Relaxed structures from a DFT study of these cases:
- an N vacancy with added F near the interface of pseudomorphic Al0.25Ga0.75N on GaN(0001)
- an N vacancy near the interface of pseudomorphic Al0.25Ga0.75N on GaN(0001)

They can include metastable forms and reference structures, such as a clean host or a free molecule. Learned potentials proposed many of the starting structures, and made any amorphous part.

A periodic cell (Al20FGa140N160, charge +3), relaxed in r2SCAN:
321
Lattice="12.7344 0 0 0 11.0283 0 0 0 25.7721" pbc="T T T"
N 11.146 4.498 0.616
N 0.007 1.816 0.698
N 3.192 1.841 0.659
N 6.368 1.842 0.704
N 9.545 1.815 0.652
N 1.59 4.587 0.709
N 4.782 4.593 0.707
N 7.963 4.595 0.71
N 6.379 7.347 0.668
N 0.015 7.359 0.662
N 3.192 7.352 0.711
N 9.55 7.356 0.691
N 1.61 10.108 0.698
N 4.779 10.108 0.708
N 7.96 10.098 0.704
N 11.136 10.106 0.706
Ga 11.144 6.357 0.99
Ga 1.613 0.923 1.303
Ga 4.777 0.923 1.316
Ga 7.953 0.912 1.306
Ga 11.136 0.922 1.309
Ga 0.011 3.646 1.302
Ga 9.536 3.641 1.289
Ga 3.195 3.668 1.315
Ga 6.369 3.674 1.331
Ga 1.607 6.422 1.28
Ga 4.793 6.429 1.309
Ga 7.963 6.431 1.321
Ga 0.006 9.22 1.265
Ga 3.197 9.191 1.324
Ga 6.368 9.181 1.317
Ga 9.547 9.193 1.321
N 11.152 5.958 2.944
N 1.631 0.944 3.275
N 4.776 0.93 3.285
N 7.926 0.925 3.274
N 11.139 0.928 3.287
N 0.04 3.608 3.281
N 9.499 3.601 3.27
N 3.185 3.697 3.286
N 6.369 3.694 3.295
N 1.617 6.436 3.3
N 4.788 6.432 3.281
N 7.972 6.449 3.303
N 3.195 9.191 3.297
N 6.361 9.187 3.289
N 0.042 9.321 3.275
N 9.521 9.264 3.296
N 11.183 6.924 3.767
Ga 0.243 7.565 3.795
Ga 0.029 1.78 3.924
Ga 9.512 1.779 3.922
Ga 3.208 1.864 3.918
Ga 6.356 1.859 3.922
Ga 11.13 4.274 3.941
Ga 1.592 4.578 3.919
Ga 4.78 4.602 3.923
Ga 7.957 4.598 3.93
Ga 3.241 7.364 3.917
Ga 6.349 7.359 3.924
Ga 4.785 10.126 3.924
Ga 11.127 10.141 3.922
Ga 1.666 10.18 3.92
Ga 7.906 10.154 3.93
Ga 9.337 7.538 4.055
N -0.001 1.839 5.884
N 3.191 1.848 5.876
N 6.362 1.848 5.88
N 9.536 1.829 5.879
N 1.579 4.598 5.878
N 4.77 4.609 5.884
N 7.955 4.607 5.888
N 11.135 4.574 5.854
F 0.098 7.426 5.949
N 3.187 7.37 5.878
N 6.354 7.369 5.882
N 1.608 10.128 5.881
N 4.772 10.117 5.883
N 7.95 10.121 5.889
N 11.132 10.108 5.884
N 9.477 7.396 5.967
Ga 4.781 0.924 6.534
Ga 7.934 0.925 6.544
Ga 1.615 0.963 6.545
Ga 11.125 0.955 6.541
Ga 9.502 3.643 6.547
Ga 3.209 3.66 6.536
Ga 6.356 3.676 6.535
Ga 4.799 6.436 6.543
Ga 6.359 9.205 6.543
Ga 0.005 3.667 6.556
Ga 1.818 6.313 6.629
Ga 10.893 6.306 6.582
Ga 7.881 6.423 6.579
Ga 3.201 9.208 6.553
Ga 9.524 9.243 6.595
Ga 0.008 9.469 6.635
N 1.589 0.925 8.482
N 4.771 0.926 8.478
N 7.953 0.927 8.485
N 11.139 0.924 8.48
N 3.177 3.685 8.477
N 6.361 3.683 8.481
N 9.547 3.682 8.479
N 12.729 3.681 8.486
N 1.592 6.436 8.492
N 4.767 6.441 8.482
N 7.946 6.434 8.505
N 11.135 6.435 8.453
N 3.181 9.196 8.489
N 6.363 9.196 8.485
N 9.546 9.208 8.516
N 12.732 9.205 8.496
Ga 3.188 1.844 9.139
Ga 6.36 1.845 9.139
Ga 9.541 1.84 9.143
Ga 12.732 1.836 9.145
Ga 4.772 4.601 9.14
Ga 7.948 4.594 9.15
Ga 12.728 7.357 9.123
Ga 4.78 10.123 9.142
Ga 1.59 4.579 9.16
Ga 11.137 4.581 9.152
Ga 3.199 7.37 9.163
Ga 6.355 7.364 9.152
Ga 9.527 7.367 9.154
Ga 1.612 10.127 9.164
Ga 7.939 10.126 9.154
Ga 11.124 10.131 9.173
N 3.18 1.843 11.074
N 6.364 1.84 11.079
N 9.549 1.842 11.076
N 12.731 1.84 11.08
N 1.59 4.6 11.085
N 4.769 4.601 11.079
N 7.958 4.598 11.084
N 11.137 4.602 11.078
N 3.179 7.355 11.088
N 6.362 7.357 11.083
N 9.55 7.353 11.081
N 12.728 7.355 11.052
N 1.588 10.115 11.089
N 4.774 10.115 11.08
N 7.951 10.116 11.088
N 11.143 10.116 11.094
Ga 1.592 0.928 11.739
Ga 4.772 0.925 11.735
Ga 7.955 0.927 11.738
Ga 11.138 0.929 11.743
Ga 3.184 3.677 11.738
Ga 6.362 3.678 11.724
Ga 9.545 3.677 11.738
Ga 12.73 3.678 11.729
Ga 1.585 6.439 11.735
Ga 4.775 6.435 11.741
Ga 7.952 6.435 11.737
Ga 11.141 6.438 11.736
Ga 3.185 9.197 11.732
Ga 6.362 9.194 11.741
Ga 9.543 9.195 11.73
Ga 12.733 9.19 11.738
N 1.62 0.939 13.682
N 4.742 0.939 13.679
N 7.988 0.94 13.681
N 11.11 0.939 13.684
N 3.181 3.643 13.681
N 9.55 3.643 13.681
N 6.364 3.678 13.657
N 12.731 3.678 13.658
N 1.556 6.454 13.677
N 4.803 6.453 13.683
N 7.926 6.453 13.681
N 11.173 6.454 13.677
N 3.182 9.192 13.661
N 6.364 9.157 13.684
N 9.548 9.191 13.66
N 12.733 9.153 13.679
Al 3.182 1.84 14.293
Ga 6.364 1.841 14.306
Al 9.548 1.84 14.294
Ga 12.733 1.841 14.309
Ga 1.589 4.597 14.306
Ga 4.774 4.596 14.307
Ga 7.956 4.596 14.306
Ga 11.141 4.597 14.308
Ga 3.181 7.354 14.307
Al 6.365 7.354 14.293
Ga 9.549 7.354 14.307
Al 12.732 7.353 14.296
Ga 1.59 10.111 14.307
Ga 4.773 10.112 14.309
Ga 7.957 10.112 14.307
Ga 11.14 10.109 14.307
N 3.183 1.838 16.178
N 9.55 1.838 16.18
N -0.001 7.351 16.18
N 6.367 7.352 16.179
N 0 1.874 16.255
N 6.366 1.873 16.252
N 1.56 4.578 16.253
N 4.805 4.577 16.253
N 7.927 4.577 16.253
N 11.173 4.578 16.254
N 3.182 7.387 16.253
N 9.551 7.387 16.254
N 1.621 10.091 16.253
N 4.743 10.091 16.254
N 7.989 10.091 16.254
N 11.111 10.09 16.253
Ga 1.599 0.922 16.858
Ga 4.768 0.922 16.859
Ga 7.963 0.922 16.857
Ga 11.135 0.922 16.856
Al -0.001 3.676 16.855
Ga 3.183 3.668 16.857
Al 6.366 3.675 16.853
Ga 9.55 3.669 16.858
Ga 1.585 6.437 16.86
Ga 4.781 6.436 16.858
Ga 7.952 6.437 16.858
Ga 11.148 6.437 16.861
Ga 0 9.182 16.86
Al 3.183 9.19 16.854
Ga 6.366 9.182 16.858
Al 9.55 9.189 16.855
N 0 3.674 18.745
N 6.366 3.673 18.741
N 3.184 9.188 18.744
N 9.551 9.187 18.745
N 1.627 0.935 18.811
N 4.743 0.935 18.812
N 7.99 0.935 18.81
N 11.11 0.934 18.809
N 3.185 3.636 18.811
N 9.551 3.636 18.813
N 4.808 6.45 18.812
N 11.176 6.45 18.817
N 1.559 6.451 18.814
N 7.927 6.451 18.813
N 0.001 9.149 18.815
N 6.367 9.15 18.811
Ga 0.001 1.839 19.403
Al 3.185 1.836 19.408
Ga 6.367 1.842 19.409
Al 9.55 1.832 19.404
Ga 1.59 4.59 19.405
Ga 4.781 4.59 19.409
Ga 7.951 4.589 19.404
Ga 11.148 4.589 19.41
Al 0.001 7.349 19.412
Ga 3.186 7.356 19.409
Al 6.367 7.35 19.408
Ga 9.551 7.356 19.41
Ga 1.6 10.103 19.409
Ga 4.771 10.104 19.409
Ga 7.963 10.104 19.407
Ga 11.137 10.103 19.407
N 3.187 1.835 21.3
N 9.55 1.827 21.294
N 0.002 7.348 21.31
N 6.367 7.349 21.3
N 0.003 1.866 21.363
N 6.368 1.872 21.37
N 1.565 4.573 21.367
N 4.81 4.573 21.371
N 7.922 4.572 21.364
N 11.176 4.569 21.378
N 3.187 7.386 21.372
N 9.553 7.384 21.378
N 1.629 10.085 21.372
N 4.745 10.087 21.371
N 7.991 10.085 21.369
N 11.112 10.086 21.37
Al 0.011 3.664 21.945
Ga 9.54 3.657 21.941
Ga 1.603 0.919 21.956
Ga 4.772 0.918 21.961
Ga 7.962 0.916 21.957
Ga 11.138 0.919 21.953
Ga 3.188 3.665 21.959
Al 6.366 3.671 21.962
Ga 1.594 6.43 21.955
Ga 4.785 6.432 21.962
Ga 7.948 6.43 21.953
Ga 11.151 6.431 21.958
Ga 0.003 9.185 21.955
Al 3.189 9.186 21.962
Ga 6.367 9.178 21.961
Al 9.55 9.19 21.956
N 0.022 3.654 23.842
N 1.636 0.934 23.923
N 4.744 0.934 23.927
N 7.989 0.929 23.923
N 11.11 0.934 23.922
N 3.189 3.633 23.927
N 9.533 3.615 23.904
N 6.368 3.672 23.864
N 1.568 6.446 23.929
N 4.815 6.448 23.931
N 7.92 6.445 23.922
N 6.368 9.142 23.928
N 0.004 9.153 23.928
N 3.191 9.184 23.864
N 9.55 9.192 23.858
N 11.181 6.44 23.951
Ga 11.146 4.534 24.431
Ga 0.007 1.824 24.502
Al 3.192 1.835 24.521
Ga 6.367 1.839 24.511
Al 9.545 1.821 24.513
Ga 1.596 4.583 24.501
Ga 4.783 4.588 24.512
Ga 7.953 4.587 24.508
Al 6.369 7.348 24.526
Al 0.022 7.358 24.491
Ga 3.196 7.353 24.508
Ga 9.531 7.363 24.473
Ga 1.61 10.108 24.5
Ga 4.778 10.106 24.512
Ga 7.956 10.104 24.509
Ga 11.137 10.107 24.501

A periodic cell (Al20FGa140N160, charge +3), relaxed in r2SCAN:
321
Lattice="12.7344 0 0 0 11.0283 0 0 0 25.7721" pbc="T T T"
N 9.539 1.82 0.649
N 6.363 1.84 0.7
N 12.728 1.837 0.705
N 3.189 1.853 0.655
N 1.578 4.595 0.714
N 4.77 4.596 0.702
N 7.944 4.589 0.703
N 11.125 4.565 0.705
N 9.549 7.348 0.721
N 0.007 7.373 0.71
N 3.195 7.366 0.702
N 6.37 7.352 0.657
N 1.619 10.132 0.688
N 4.78 10.113 0.704
N 7.96 10.097 0.702
N 11.129 10.117 0.701
Ga 11.145 6.41 1.189
Ga 0.014 9.257 1.247
Ga 1.608 0.946 1.299
Ga 4.769 0.927 1.312
Ga 7.947 0.911 1.301
Ga 11.126 0.931 1.312
Ga 9.514 3.639 1.296
Ga 3.183 3.677 1.316
Ga 6.352 3.67 1.327
Ga 12.726 3.665 1.318
Ga 1.622 6.43 1.273
Ga 4.788 6.432 1.299
Ga 7.942 6.423 1.294
Ga 3.197 9.203 1.32
Ga 6.365 9.182 1.31
Ga 9.547 9.193 1.31
N 0.061 9.391 3.242
N 4.762 0.927 3.28
N 7.913 0.886 3.267
N 11.126 0.927 3.288
N 1.62 0.989 3.267
N 9.436 3.554 3.26
N 3.158 3.71 3.286
N 6.336 3.671 3.29
N 12.709 3.67 3.292
N 11.041 6.091 3.256
N 1.66 6.449 3.286
N 4.789 6.423 3.268
N 7.934 6.403 3.275
N 3.193 9.202 3.294
N 6.364 9.171 3.283
N 9.559 9.2 3.29
Ga 0.363 7.671 3.745
Ga 0.008 1.813 3.921
Ga 6.347 1.837 3.921
Ga 9.486 1.75 3.926
Ga 3.204 1.882 3.919
Ga 1.564 4.596 3.928
Ga 4.761 4.595 3.924
Ga 7.92 4.557 3.934
Ga 6.326 7.348 3.925
Ga 3.268 7.373 3.925
Ga 4.791 10.127 3.923
Ga 7.916 10.125 3.926
Ga 11.138 10.139 3.927
Ga 1.683 10.232 3.92
Ga 11.022 4.241 3.98
Ga 9.236 7.511 4.033
N 11.559 6.716 4.219
N 0.002 1.826 5.879
N 6.362 1.833 5.877
N 9.521 1.791 5.878
N 3.196 1.855 5.875
N 11.086 4.461 5.886
N 1.563 4.607 5.881
N 4.765 4.604 5.882
N 7.942 4.582 5.886
N 3.22 7.368 5.879
N 6.364 7.354 5.875
N 9.468 7.371 5.908
N 4.784 10.113 5.878
N 7.959 10.094 5.878
N 11.148 10.09 5.879
N 1.632 10.15 5.875
F 0.308 7.548 6
Ga 10.948 6.28 6.42
Ga 4.78 0.919 6.534
Ga 7.929 0.897 6.545
Ga 11.124 0.942 6.537
Ga 1.622 0.969 6.545
Ga 3.2 3.665 6.538
Ga 6.345 3.66 6.537
Ga 4.811 6.428 6.548
Ga 6.365 9.19 6.539
Ga 9.474 3.599 6.568
Ga 12.73 3.648 6.558
Ga 1.834 6.326 6.631
Ga 7.889 6.398 6.572
Ga 3.211 9.208 6.55
Ga 9.54 9.216 6.575
Ga 0.037 9.474 6.636
N 11.158 6.431 8.351
N 1.594 0.924 8.482
N 4.773 0.919 8.477
N 7.953 0.912 8.484
N 11.141 0.917 8.476
N 0.002 3.672 8.485
N 3.179 3.681 8.476
N 6.359 3.673 8.481
N 9.537 3.665 8.491
N 1.61 6.431 8.495
N 4.778 6.434 8.485
N 7.956 6.424 8.492
N 0.009 9.21 8.497
N 3.187 9.192 8.487
N 6.369 9.186 8.479
N 9.555 9.194 8.495
Ga 3.191 1.841 9.14
Ga 6.363 1.835 9.139
Ga 9.542 1.826 9.146
Ga 12.733 1.831 9.145
Ga 4.774 4.594 9.142
Ga 7.947 4.584 9.15
Ga 11.138 4.59 9.112
Ga 9.557 7.346 9.111
Ga 12.73 7.349 9.092
Ga 6.368 7.356 9.149
Ga 4.786 10.116 9.14
Ga 7.949 10.109 9.147
Ga 1.593 4.576 9.158
Ga 3.208 7.366 9.164
Ga 1.619 10.125 9.165
Ga 11.131 10.122 9.163
N 12.731 7.35 11.031
N 3.184 1.84 11.074
N 6.367 1.834 11.079
N 9.552 1.834 11.077
N 12.733 1.835 11.079
N 1.593 4.596 11.083
N 4.772 4.596 11.079
N 7.959 4.594 11.082
N 11.139 4.603 11.051
N 9.561 7.343 11.05
N 3.187 7.352 11.089
N 6.369 7.352 11.079
N 1.594 10.113 11.089
N 4.78 10.111 11.079
N 7.958 10.107 11.082
N 11.146 10.111 11.086
Ga 1.594 0.926 11.739
Ga 4.775 0.921 11.734
Ga 7.959 0.918 11.735
Ga 11.141 0.921 11.741
Ga 3.186 3.674 11.738
Ga 6.365 3.673 11.724
Ga 9.551 3.675 11.725
Ga 12.728 3.677 11.717
Ga 1.586 6.437 11.725
Ga 4.781 6.431 11.74
Ga 7.963 6.433 11.726
Ga 11.147 6.434 11.722
Ga 0.002 9.183 11.726
Ga 3.19 9.194 11.732
Ga 6.367 9.189 11.737
Ga 9.55 9.184 11.717
N 12.731 3.677 13.65
N 9.551 9.186 13.65
N 1.622 0.938 13.681
N 4.744 0.937 13.68
N 7.99 0.936 13.68
N 11.112 0.935 13.682
N 3.182 3.641 13.681
N 9.553 3.641 13.672
N 6.367 3.676 13.657
N 1.558 6.453 13.67
N 4.807 6.45 13.682
N 7.932 6.452 13.672
N 11.176 6.452 13.667
N 0.001 9.15 13.671
N 3.185 9.191 13.661
N 6.367 9.155 13.681
Ga -0.001 1.84 14.305
Al 3.184 1.838 14.292
Ga 6.367 1.838 14.305
Al 9.551 1.839 14.289
Ga 1.589 4.596 14.3
Ga 4.776 4.594 14.307
Ga 7.96 4.595 14.3
Ga 11.142 4.596 14.302
Al 0 7.351 14.289
Ga 3.183 7.352 14.304
Al 6.37 7.352 14.29
Ga 9.553 7.351 14.302
Ga 1.591 10.109 14.304
Ga 4.777 10.11 14.307
Ga 7.961 10.108 14.303
Ga 11.143 10.106 14.301
N 3.183 1.838 16.179
N 9.551 1.839 16.177
N 1.559 4.579 16.249
N 7.929 4.578 16.249
N 11.173 4.579 16.25
N -0.001 7.352 16.176
N 6.369 7.351 16.177
N 11.112 10.09 16.25
N 0 1.875 16.253
N 6.367 1.873 16.252
N 4.806 4.577 16.253
N 3.182 7.387 16.252
N 9.553 7.387 16.25
N 1.621 10.091 16.252
N 4.745 10.091 16.254
N 7.992 10.091 16.251
Ga 1.597 0.923 16.857
Ga 4.769 0.923 16.857
Ga 7.966 0.922 16.855
Ga 11.136 0.922 16.855
Al -0.001 3.678 16.853
Ga 3.182 3.67 16.856
Al 6.367 3.676 16.851
Ga 9.551 3.67 16.856
Ga 1.584 6.437 16.858
Ga 4.782 6.437 16.856
Ga 7.954 6.436 16.856
Ga 11.149 6.437 16.859
Ga -0.001 9.182 16.858
Al 3.183 9.19 16.853
Ga 6.368 9.182 16.856
Al 9.552 9.189 16.852
N 6.367 3.677 18.741
N 12.733 3.678 18.744
N 3.182 9.19 18.744
N 9.551 9.189 18.744
N 1.624 0.938 18.812
N 4.742 0.939 18.811
N 7.991 0.938 18.81
N 11.109 0.937 18.811
N 3.181 3.64 18.811
N 9.551 3.639 18.812
N 1.557 6.453 18.814
N 4.808 6.453 18.812
N 7.927 6.452 18.812
N 11.176 6.452 18.816
N -0.001 9.151 18.815
N 6.367 9.152 18.811
Ga -0.001 1.845 19.406
Al 3.183 1.839 19.406
Ga 6.367 1.845 19.406
Al 9.55 1.838 19.406
Ga 1.585 4.593 19.41
Ga 4.78 4.592 19.406
Ga 7.952 4.592 19.407
Ga 11.147 4.593 19.411
Al 0 7.352 19.413
Ga 3.183 7.359 19.409
Al 6.367 7.353 19.407
Ga 9.551 7.358 19.411
Ga 1.597 10.107 19.409
Ga 4.77 10.107 19.405
Ga 7.964 10.106 19.407
Ga 11.137 10.106 19.409
N 3.183 1.841 21.299
N 9.549 1.837 21.299
N -0.001 7.353 21.311
N 6.367 7.352 21.301
N 6.366 1.876 21.368
N 12.733 1.878 21.369
N 1.557 4.579 21.375
N 4.806 4.577 21.369
N 7.924 4.576 21.371
N 11.173 4.578 21.379
N 3.182 7.39 21.374
N 9.553 7.388 21.378
N 1.624 10.092 21.374
N 4.743 10.091 21.367
N 7.992 10.089 21.37
N 11.11 10.089 21.375
Ga 1.598 0.927 21.955
Ga 4.769 0.923 21.956
Ga 7.961 0.921 21.955
Ga 11.136 0.924 21.954
Al 0 3.676 21.961
Ga 3.183 3.671 21.957
Al 6.364 3.675 21.959
Ga 9.545 3.667 21.955
Ga 1.587 6.438 21.964
Ga 4.782 6.436 21.957
Ga 7.951 6.435 21.957
Ga 11.149 6.436 21.966
Ga 0.001 9.186 21.962
Al 3.186 9.192 21.958
Ga 6.366 9.184 21.956
Al 9.549 9.191 21.961
N 1.627 0.948 23.923
N 4.738 0.941 23.923
N 7.987 0.935 23.923
N 11.106 0.941 23.922
N 3.18 3.642 23.925
N 9.541 3.63 23.925
N 6.362 3.676 23.86
N 12.733 3.674 23.866
N 1.557 6.457 23.943
N 4.811 6.453 23.926
N 7.923 6.451 23.93
N 6.365 9.149 23.924
N 0.002 9.155 23.941
N 3.189 9.193 23.859
N 9.549 9.188 23.866
N 11.181 6.451 23.954
Al 3.187 1.845 24.517
Ga 6.363 1.842 24.506
Al 9.543 1.829 24.512
Ga 12.732 1.838 24.506
Ga 1.587 4.59 24.506
Ga 4.776 4.593 24.507
Ga 7.946 4.588 24.505
Ga 11.137 4.573 24.494
Al 0.007 7.361 24.521
Ga 3.193 7.363 24.5
Al 6.365 7.354 24.516
Ga 9.542 7.357 24.496
Ga 1.61 10.12 24.492
Ga 4.776 10.113 24.507
Ga 7.955 10.107 24.505
Ga 11.133 10.115 24.497

A periodic cell (Al20FGa140N160, charge +1), relaxed in r2SCAN:
321
Lattice="12.7344 0 0 0 11.0283 0 0 0 25.7721" pbc="T T T"
N 6.37 7.357 0.65
N 6.367 1.839 0.703
N 9.546 1.826 0.659
N 12.728 1.843 0.71
N 3.19 1.851 0.658
N 1.585 4.59 0.702
N 4.773 4.597 0.703
N 7.948 4.588 0.705
N 11.13 4.595 0.731
N 9.554 7.342 0.733
N 0 7.356 0.716
N 3.209 7.373 0.681
N 1.619 10.13 0.687
N 4.784 10.116 0.703
N 7.965 10.1 0.706
N 11.135 10.112 0.705
Ga 1.604 0.944 1.315
Ga 4.772 0.927 1.325
Ga 7.957 0.913 1.324
Ga 11.131 0.924 1.335
Ga 3.183 3.678 1.331
Ga 6.359 3.671 1.34
Ga 9.528 3.652 1.331
Ga 12.725 3.678 1.343
Ga 1.637 6.431 1.268
Ga 4.793 6.437 1.312
Ga 7.938 6.425 1.326
Ga 0.018 9.236 1.27
Ga 3.199 9.202 1.328
Ga 6.37 9.182 1.325
Ga 9.55 9.184 1.343
Ga 11.138 6.425 1.375
N 1.73 6.44 3.226
N 0.069 9.322 3.235
N 4.763 0.927 3.285
N 7.931 0.888 3.281
N 11.135 0.904 3.3
N 1.609 0.974 3.276
N 9.476 3.59 3.28
N 3.159 3.703 3.293
N 6.337 3.661 3.294
N 12.718 3.68 3.299
N 4.795 6.425 3.27
N 7.876 6.404 3.274
N 3.2 9.207 3.295
N 6.363 9.18 3.287
N 9.553 9.181 3.301
N 10.877 6.275 3.375
Ga 0.339 7.559 3.741
Ga 6.358 1.83 3.925
Ga 9.513 1.782 3.929
Ga 12.729 1.835 3.925
Ga 3.194 1.875 3.921
Ga 1.556 4.626 3.925
Ga 4.763 4.596 3.922
Ga 7.928 4.572 3.926
Ga 6.346 7.348 3.929
Ga 3.274 7.371 3.916
Ga 9.404 7.362 3.942
Ga 4.794 10.126 3.926
Ga 7.947 10.098 3.929
Ga 11.147 10.087 3.926
Ga 1.659 10.202 3.917
Ga 11.069 4.449 3.951
N 11.766 6.688 4.553
N 6.353 1.826 5.883
N 9.508 1.78 5.884
N 12.73 1.825 5.885
N 3.192 1.853 5.878
N 11.049 4.435 5.901
N 1.564 4.603 5.887
N 4.756 4.599 5.884
N 7.92 4.573 5.885
N 3.22 7.363 5.877
N 6.337 7.353 5.883
N 9.402 7.355 5.889
N 4.775 10.111 5.884
N 7.946 10.093 5.884
N 11.141 10.086 5.885
N 1.628 10.159 5.878
F 0.424 7.607 6.242
Ga 10.987 6.331 6.302
Ga 4.772 0.915 6.529
Ga 7.926 0.887 6.535
Ga 11.114 0.933 6.523
Ga 1.612 0.971 6.535
Ga 9.468 3.602 6.548
Ga 3.186 3.665 6.529
Ga 6.339 3.658 6.527
Ga 12.696 3.665 6.533
Ga 4.801 6.426 6.54
Ga 7.887 6.403 6.545
Ga 3.198 9.201 6.54
Ga 6.36 9.182 6.529
Ga 9.527 9.169 6.533
Ga 1.831 6.321 6.638
Ga 0.03 9.472 6.638
N 11.164 6.442 8.315
N 1.59 0.926 8.484
N 4.767 0.915 8.48
N 7.946 0.909 8.485
N 11.133 0.919 8.475
N 3.176 3.676 8.479
N 6.35 3.668 8.482
N 9.525 3.664 8.491
N 12.732 3.673 8.48
N 1.621 6.418 8.518
N 4.774 6.431 8.488
N 7.946 6.419 8.489
N 0.003 9.229 8.517
N 3.179 9.189 8.489
N 6.361 9.183 8.481
N 9.549 9.191 8.48
Ga 3.185 1.84 9.13
Ga 6.359 1.831 9.128
Ga 9.537 1.831 9.13
Ga 12.724 1.836 9.126
Ga 4.769 4.592 9.132
Ga 7.941 4.586 9.132
Ga 11.13 4.61 9.067
Ga 9.565 7.336 9.068
Ga 12.724 7.349 9.065
Ga 6.368 7.351 9.134
Ga 4.78 10.111 9.129
Ga 7.95 10.102 9.127
Ga 11.119 10.122 9.148
Ga 1.586 4.571 9.15
Ga 3.205 7.362 9.161
Ga 1.611 10.128 9.159
N 11.135 4.606 11.033
N 9.558 7.342 11.034
N 12.729 7.351 11.024
N 3.181 1.839 11.074
N 6.363 1.833 11.078
N 9.547 1.834 11.073
N 12.728 1.834 11.074
N 1.59 4.592 11.086
N 4.768 4.595 11.08
N 7.953 4.593 11.078
N 3.186 7.353 11.094
N 6.365 7.352 11.076
N 1.593 10.114 11.093
N 4.776 10.11 11.078
N 7.954 10.106 11.075
N 11.139 10.112 11.084
Ga 1.589 0.927 11.728
Ga 4.771 0.919 11.724
Ga 7.957 0.916 11.72
Ga 11.136 0.921 11.726
Ga 3.182 3.673 11.729
Ga 6.362 3.673 11.712
Ga 9.551 3.678 11.704
Ga 12.719 3.679 11.698
Ga 1.581 6.436 11.71
Ga 4.78 6.43 11.73
Ga 7.963 6.433 11.706
Ga 11.144 6.434 11.7
Ga 3.187 9.194 11.724
Ga 6.365 9.188 11.723
Ga 9.546 9.178 11.698
Ga 12.731 9.182 11.709
N 12.727 3.677 13.642
N 9.548 9.185 13.641
N 1.619 0.939 13.679
N 4.741 0.936 13.677
N 7.988 0.936 13.674
N 11.11 0.936 13.676
N 3.18 3.64 13.679
N 9.552 3.641 13.662
N 6.364 3.675 13.653
N 4.805 6.45 13.68
N 1.556 6.453 13.665
N 7.93 6.452 13.664
N 11.174 6.452 13.657
N 3.182 9.191 13.66
N 6.365 9.155 13.676
N 12.732 9.15 13.664
Al 3.181 1.838 14.285
Ga 6.366 1.837 14.295
Al 9.549 1.84 14.277
Ga 12.73 1.841 14.294
Ga 1.585 4.596 14.289
Ga 4.774 4.594 14.298
Ga 7.959 4.596 14.286
Ga 11.139 4.597 14.288
Ga 3.18 7.351 14.294
Al 6.369 7.351 14.279
Ga 9.551 7.35 14.289
Al 12.731 7.351 14.277
Ga 1.587 10.109 14.294
Ga 4.775 10.11 14.299
Ga 7.96 10.107 14.291
Ga 11.139 10.105 14.288
N 3.182 1.838 16.174
N 9.55 1.84 16.169
N 6.367 1.873 16.247
N 12.732 1.876 16.246
N 1.557 4.578 16.242
N 4.805 4.577 16.249
N 7.928 4.577 16.241
N 11.172 4.579 16.242
N 3.181 7.387 16.246
N 6.368 7.351 16.17
N 9.552 7.387 16.242
N 12.732 7.352 16.168
N 1.619 10.091 16.246
N 4.744 10.091 16.25
N 7.991 10.091 16.244
N 11.111 10.09 16.242
Ga 7.965 0.922 16.849
Ga 11.134 0.922 16.849
Al 6.368 3.676 16.845
Ga 9.55 3.67 16.849
Al 12.731 3.678 16.846
Ga 7.954 6.436 16.849
Al 3.181 9.19 16.847
Al 9.551 9.189 16.846
Ga 1.595 0.923 16.851
Ga 4.768 0.923 16.852
Ga 3.18 3.67 16.851
Ga 1.583 6.437 16.851
Ga 4.781 6.438 16.85
Ga 11.148 6.437 16.851
Ga 6.368 9.182 16.85
Ga 12.732 9.182 16.851
N 6.368 3.677 18.735
N 12.732 3.678 18.737
N 3.181 9.191 18.738
N 9.552 9.189 18.736
N 1.623 0.939 18.807
N 4.742 0.94 18.806
N 7.992 0.938 18.805
N 11.108 0.937 18.806
N 3.18 3.64 18.806
N 9.551 3.639 18.805
N 1.556 6.453 18.807
N 4.808 6.454 18.806
N 7.928 6.452 18.805
N 11.176 6.453 18.807
N 6.368 9.152 18.805
N 12.733 9.152 18.807
Al 3.183 1.839 19.406
Ga 6.368 1.845 19.407
Al 9.55 1.839 19.407
Ga 12.732 1.846 19.408
Ga 1.584 4.593 19.411
Ga 4.781 4.592 19.405
Ga 7.954 4.592 19.409
Ga 11.147 4.594 19.412
Ga 3.182 7.359 19.408
Al 6.369 7.353 19.406
Ga 9.552 7.359 19.411
Al 12.733 7.353 19.412
Ga 1.595 10.107 19.409
Ga 4.771 10.107 19.405
Ga 7.966 10.106 19.408
Ga 11.136 10.105 19.411
N 3.184 1.84 21.295
N 9.551 1.84 21.297
N -0.001 7.353 21.303
N 6.371 7.353 21.296
N 6.368 1.876 21.365
N 12.732 1.88 21.367
N 1.556 4.579 21.372
N 4.809 4.576 21.363
N 7.927 4.577 21.368
N 11.174 4.579 21.371
N 3.182 7.39 21.368
N 9.553 7.389 21.37
N 1.622 10.092 21.37
N 4.745 10.092 21.362
N 7.995 10.09 21.366
N 11.111 10.089 21.372
Ga 1.597 0.928 21.963
Ga 4.77 0.924 21.963
Ga 7.965 0.923 21.965
Ga 11.136 0.924 21.965
Ga 3.184 3.671 21.962
Al 6.367 3.676 21.966
Ga 9.55 3.669 21.971
Al 12.73 3.678 21.972
Ga 1.583 6.44 21.973
Ga 4.785 6.436 21.959
Ga 7.955 6.437 21.969
Ga 11.149 6.438 21.977
Ga 0 9.182 21.974
Al 3.187 9.194 21.959
Ga 6.369 9.184 21.962
Al 9.551 9.188 21.972
N 1.626 0.949 23.922
N 4.741 0.942 23.922
N 7.993 0.937 23.924
N 11.107 0.94 23.924
N 3.183 3.64 23.921
N 9.55 3.635 23.931
N 6.366 3.676 23.859
N 12.727 3.679 23.868
N 1.555 6.459 23.94
N 4.816 6.453 23.916
N 7.929 6.453 23.929
N 11.18 6.454 23.942
N 0.003 9.149 23.942
N 3.191 9.198 23.851
N 6.369 9.152 23.92
N 9.551 9.184 23.868
Al 3.187 1.845 24.528
Ga 6.368 1.843 24.52
Al 9.549 1.835 24.532
Ga 12.731 1.844 24.523
Ga 1.587 4.589 24.515
Ga 4.779 4.594 24.518
Ga 7.952 4.591 24.523
Ga 11.14 4.594 24.538
Ga 3.197 7.366 24.501
Al 6.37 7.354 24.524
Ga 9.552 7.352 24.539
Ga 1.608 10.118 24.505
Ga 4.778 10.113 24.517
Ga 7.963 10.105 24.522
Ga 11.133 10.111 24.518
Al 12.73 7.351 24.552
